Relaxed structures: Immm Sr2PdO3(001) on Pm-3m BaSnO3(110)

5 cells of Sr2PdO3(001) on 3 of BaSnO3(110), with [010] along [001]; the film is strained by +3.3% and −0.6% in the plane and −0.4% along its normal. The learned potential PET-MAD placed the film on the substrate, for up to three pairs of terminations. DFT then relaxed up to 6 Å on each side of the interface, with the rest of the substrate held and the rest of the film rigid, and the same atoms of each slab alone.

The interface (21 Ba, 123 O, 20 Pd, 21 Sn and 40 Sr atoms), relaxed in r2SCAN+rVV10:
225
Lattice="4.1233 0 0 0 17.4936 0 0 0 60.48" pbc="T T F"
O 2.063 4.47 7.613
O 2.063 10.302 7.613
O 2.063 16.133 7.613
Ba 0.001 5.684 8.622
Ba 0.001 11.515 8.622
Ba 0.001 17.346 8.622
O 0.001 2.621 8.765
O 0.001 8.452 8.765
O 0.001 14.284 8.765
Sn 2.063 2.974 8.862
Sn 2.063 8.805 8.862
Sn 2.063 14.636 8.862
O 2.062 1.304 10.061
O 2.062 7.136 10.061
O 2.062 12.967 10.061
O 2.058 4.23 10.434
O 2.058 10.061 10.434
O 2.058 15.892 10.434
O 4.123 0.017 11.693
Ba 4.121 2.889 11.743
Sn 2.061 5.826 11.697
O 4.123 5.848 11.693
Ba 4.121 8.72 11.743
Sn 2.061 11.657 11.697
O 4.123 11.679 11.693
Ba 4.121 14.551 11.743
Sn 2.061 17.488 11.697
O 2.062 1.458 13.165
O 2.062 4.373 13.165
O 2.062 7.289 13.165
O 2.062 10.205 13.165
O 2.062 13.12 13.165
O 2.062 16.036 13.165
Ba 0 0 14.623
O 0 2.916 14.623
Sn 2.062 2.916 14.623
Ba 0 5.831 14.623
O 0 8.747 14.623
Sn 2.062 8.747 14.623
Ba 0 11.662 14.623
O 0 14.578 14.623
Sn 2.062 14.578 14.623
O 2.062 1.458 16.081
O 2.062 4.373 16.081
O 2.062 7.289 16.081
O 2.062 10.205 16.081
O 2.062 13.12 16.081
O 2.062 16.036 16.081
O 0 0 17.539
Sn 2.062 0 17.539
Ba 0 2.916 17.539
O 0 5.831 17.539
Sn 2.062 5.831 17.539
Ba 0 8.747 17.539
O 0 11.662 17.539
Sn 2.062 11.662 17.539
Ba 0 14.578 17.539
O 2.062 1.458 18.997
O 2.062 4.373 18.997
O 2.062 7.289 18.997
O 2.062 10.205 18.997
O 2.062 13.12 18.997
O 2.062 16.036 18.997
Ba 0 0 20.454
O 0 2.916 20.454
Sn 2.062 2.916 20.454
Ba 0 5.831 20.454
O 0 8.747 20.454
Sn 2.062 8.747 20.454
Ba 0 11.662 20.454
O 0 14.578 20.454
Sn 2.062 14.578 20.454
O 2.062 1.458 21.912
O 2.062 4.373 21.912
O 2.062 7.289 21.912
O 2.062 10.205 21.912
O 2.062 13.12 21.912
O 2.062 16.036 21.912
Ba 0 2.87 23.333
Ba 0 8.746 23.307
Ba 0 14.561 23.333
O 0 0.026 23.363
O 0 5.844 23.381
Sn 2.062 5.821 23.371
O 0 11.677 23.363
Sn 2.062 11.664 23.395
Sn 2.062 17.483 23.402
O 2.062 10.062 24.646
O 2.062 15.874 24.643
O 2.062 4.264 24.683
O 2.063 1.312 25.028
O 2.063 7.085 25.025
O 2.063 12.925 25.056
Sn 2.063 2.988 26.206
O 0.001 8.513 26.212
Sn 2.063 8.766 26.15
Sn 2.063 14.629 26.193
O 0.001 2.727 26.309
O 0.001 14.316 26.315
Ba 0.002 5.723 26.462
Ba 0.002 11.508 26.612
Ba 0.002 17.453 26.68
O 2.064 10.173 27.505
O 2.064 16.109 27.479
O 2.064 4.422 27.571
O 0.005 0.626 29.513
O 0.006 7.489 29.599
O 0.005 11.243 29.664
Sr 2.067 2.483 29.804
O 0.005 4.098 29.834
Sr 2.067 5.769 29.843
Sr 2.069 9.387 29.804
O 0.005 14.568 29.785
Sr 2.067 12.889 29.927
Sr 2.066 16.308 29.868
Pd 0.005 0.629 31.592
Pd 0.006 7.541 31.642
O 2.067 0.689 31.653
O 2.067 4.107 31.738
O 2.068 7.605 31.683
O 2.067 11.102 31.696
Pd 0.006 11.177 31.7
Pd 0.006 4.114 31.802
Pd 0.005 14.594 31.776
O 2.067 14.574 31.763
Sr 2.067 2.357 33.579
Sr 2.068 5.873 33.594
Sr 2.067 9.346 33.553
Sr 2.067 12.85 33.617
Sr 2.067 16.381 33.572
O 0.006 0.615 33.667
O 0.006 7.609 33.71
O 0.006 11.11 33.747
O 0.006 4.115 33.828
O 0.006 14.625 33.81
O 2.067 2.373 36.026
O 2.067 5.871 36.026
O 2.067 9.37 36.026
O 2.067 12.869 36.026
O 2.067 16.367 36.026
Sr 0.006 0.606 36.191
Sr 0.006 4.104 36.191
Sr 0.006 7.603 36.191
Sr 0.006 11.102 36.191
Sr 0.006 14.601 36.191
O 0.001 2.327 38.074
Pd 2.065 2.385 38.065
O 0.001 5.826 38.074
Pd 2.065 5.883 38.065
O 0.001 9.325 38.074
Pd 2.065 9.382 38.065
O 0.001 12.823 38.074
Pd 2.065 12.881 38.065
O 0.001 16.322 38.074
Pd 2.065 16.38 38.065
Sr 0.004 0.607 39.943
Sr 0.004 4.106 39.943
Sr 0.004 7.605 39.943
Sr 0.004 11.103 39.943
Sr 0.004 14.602 39.943
O 2.068 2.374 40.107
O 2.068 5.873 40.107
O 2.068 9.371 40.107
O 2.068 12.87 40.107
O 2.068 16.369 40.107
O 0.006 0.623 42.393
O 0.006 4.122 42.393
O 0.006 7.621 42.393
O 0.006 11.119 42.393
O 0.006 14.618 42.393
Sr 2.068 2.355 42.558
Sr 2.068 5.854 42.558
Sr 2.068 9.352 42.558
Sr 2.068 12.851 42.558
Sr 2.068 16.35 42.558
Pd 0.004 0.635 44.432
O 2.063 0.578 44.441
Pd 0.004 4.134 44.432
O 2.063 4.076 44.441
Pd 0.004 7.633 44.432
O 2.063 7.575 44.441
Pd 0.004 11.132 44.432
O 2.063 11.074 44.441
Pd 0.004 14.63 44.432
O 2.063 14.572 44.441
Sr 2.066 2.357 46.311
Sr 2.066 5.855 46.311
Sr 2.066 9.354 46.311
Sr 2.066 12.853 46.311
Sr 2.066 16.351 46.311
O 0.006 0.625 46.474
O 0.006 4.123 46.474
O 0.006 7.622 46.474
O 0.006 11.121 46.474
O 0.006 14.62 46.474
O 2.072 2.374 48.748
O 2.072 5.872 48.748
O 2.072 9.371 48.748
O 2.072 12.87 48.748
O 2.072 16.369 48.748
Sr 0 0.606 48.92
Sr 0 4.104 48.92
Sr 0 7.603 48.92
Sr 0 11.102 48.92
Sr 0 14.6 48.92
O 0.006 2.331 50.847
Pd 2.068 2.383 50.788
O 0.006 5.83 50.847
Pd 2.068 5.882 50.788
O 0.006 9.329 50.847
Pd 2.068 9.381 50.788
O 0.006 12.828 50.847
Pd 2.068 12.879 50.788
O 0.006 16.326 50.847
Pd 2.068 16.378 50.788
Sr 0.005 0.607 52.663
Sr 0.005 4.106 52.663
Sr 0.005 7.604 52.663
Sr 0.005 11.103 52.663
Sr 0.005 14.602 52.663
O 2.07 2.382 52.812
O 2.07 5.881 52.812
O 2.07 9.379 52.812
O 2.07 12.878 52.812
O 2.07 16.377 52.812

The strained slab of Immm Sr2PdO3(001) alone (60 O, 20 Pd and 40 Sr atoms), relaxed in r2SCAN+rVV10:
120
Lattice="4.1233 0 0 0 17.4936 0 0 0 38.4" pbc="T T F"
O 0.009 0.621 7.631
O 0.009 4.119 7.631
O 0.009 7.618 7.631
O 0.009 11.117 7.631
O 0.009 14.616 7.631
Sr 2.07 2.352 7.807
Sr 2.07 5.851 7.807
Sr 2.07 9.35 7.807
Sr 2.07 12.848 7.807
Sr 2.07 16.347 7.807
O 2.07 0.587 9.622
O 2.07 4.086 9.622
O 2.07 7.584 9.622
O 2.07 11.083 9.622
O 2.07 14.582 9.622
Pd 0.008 0.621 9.66
Pd 0.008 4.119 9.66
Pd 0.008 7.618 9.66
Pd 0.008 11.117 9.66
Pd 0.008 14.615 9.66
Sr 2.07 2.353 11.539
Sr 2.07 5.851 11.539
Sr 2.07 9.35 11.539
Sr 2.07 12.849 11.539
Sr 2.07 16.347 11.539
O 0.009 0.617 11.71
O 0.009 4.116 11.71
O 0.009 7.615 11.71
O 0.009 11.113 11.71
O 0.009 14.612 11.71
O 2.07 2.368 13.975
O 2.07 5.867 13.975
O 2.07 9.365 13.975
O 2.07 12.864 13.975
O 2.07 16.363 13.975
Sr 0.009 0.601 14.14
Sr 0.009 4.1 14.14
Sr 0.009 7.598 14.14
Sr 0.009 11.097 14.14
Sr 0.009 14.596 14.14
O 0.004 2.322 16.023
Pd 2.068 2.38 16.015
O 0.004 5.821 16.023
Pd 2.068 5.879 16.015
O 0.004 9.32 16.023
Pd 2.068 9.377 16.015
O 0.004 12.818 16.023
Pd 2.068 12.876 16.015
O 0.004 16.317 16.023
Pd 2.068 16.375 16.015
Sr 0.007 0.602 17.893
Sr 0.007 4.101 17.893
Sr 0.007 7.6 17.893
Sr 0.007 11.099 17.893
Sr 0.007 14.597 17.893
O 2.07 2.369 18.057
O 2.07 5.868 18.057
O 2.07 9.367 18.057
O 2.07 12.865 18.057
O 2.07 16.364 18.057
O 0.009 0.618 20.343
O 0.009 4.117 20.343
O 0.009 7.616 20.343
O 0.009 11.115 20.343
O 0.009 14.613 20.343
Sr 2.071 2.35 20.508
Sr 2.071 5.849 20.508
Sr 2.071 9.348 20.508
Sr 2.071 12.846 20.508
Sr 2.071 16.345 20.508
Pd 0.006 0.631 22.382
O 2.066 0.573 22.39
Pd 0.006 4.129 22.382
O 2.066 4.072 22.39
Pd 0.006 7.628 22.382
O 2.066 7.57 22.39
Pd 0.006 11.127 22.382
O 2.066 11.069 22.39
Pd 0.006 14.625 22.382
O 2.066 14.568 22.39
Sr 2.068 2.352 24.26
Sr 2.068 5.851 24.26
Sr 2.068 9.349 24.26
Sr 2.068 12.848 24.26
Sr 2.068 16.347 24.26
O 0.009 0.62 24.424
O 0.009 4.119 24.424
O 0.009 7.617 24.424
O 0.009 11.116 24.424
O 0.009 14.615 24.424
O 2.075 2.369 26.697
O 2.075 5.868 26.697
O 2.075 9.366 26.697
O 2.075 12.865 26.697
O 2.075 16.364 26.697
Sr 0.003 0.601 26.87
Sr 0.003 4.099 26.87
Sr 0.003 7.598 26.87
Sr 0.003 11.097 26.87
Sr 0.003 14.596 26.87
Pd 2.071 2.378 28.738
Pd 2.071 5.877 28.738
Pd 2.071 9.376 28.738
Pd 2.071 12.875 28.738
Pd 2.071 16.373 28.738
O 0.009 2.326 28.796
O 0.009 5.825 28.796
O 0.009 9.324 28.796
O 0.009 12.823 28.796
O 0.009 16.321 28.796
Sr 0.008 0.602 30.613
Sr 0.008 4.101 30.613
Sr 0.008 7.6 30.613
Sr 0.008 11.098 30.613
Sr 0.008 14.597 30.613
O 2.073 2.377 30.761
O 2.073 5.876 30.761
O 2.073 9.374 30.761
O 2.073 12.873 30.761
O 2.073 16.372 30.761
